Relaxed point defects in Si3N4 (I-43d)

Each is one defect in a periodic cell, named by the atoms that it adds and removes. Nearby atoms may have rearranged, and its site needn't be the most stable one. Unless it was free, the lattice is the bulk crystal's, which may come from another functional.

One interstitial H atom (HN16Si12, net moment 1 μB), relaxed in r2SCAN with the lattice free:
29
Lattice="-6.4461 0 0 0 -6.495 -0.0132 0 0.0132 6.4428" pbc="T T T"
Si -1.624 -2.433 0.008
N -6.269 -6.267 0.216
N -0.224 -3.45 0.211
Si -3.242 -4.869 0.808
N -4.648 -1.822 1.403
N -1.835 -1.412 1.405
Si -0.841 -6.489 1.605
Si -5.647 -3.241 1.611
N -1.835 -5.071 1.817
N -4.648 -4.661 1.819
Si -3.242 -1.614 2.414
N -0.224 -3.033 3.012
N -6.269 -0.216 3.006
Si -4.864 -5.687 3.233
Si -1.624 -4.049 3.214
N -3.024 -3.025 3.422
N -3.426 -0.196 3.423
Si -0.021 -1.626 4.022
N -1.418 -5.065 4.621
N -5.072 -4.592 4.601
H -5.06 -6.484 4.825
Si -2.415 -6.482 4.826
Si -4.018 -3.235 4.833
N -1.418 -1.405 5.044
N -5.073 -1.878 5.064
Si -0.021 -4.843 5.643
N -3.426 -6.273 6.242
N -3.024 -3.445 6.243
Si -4.864 -0.783 6.432
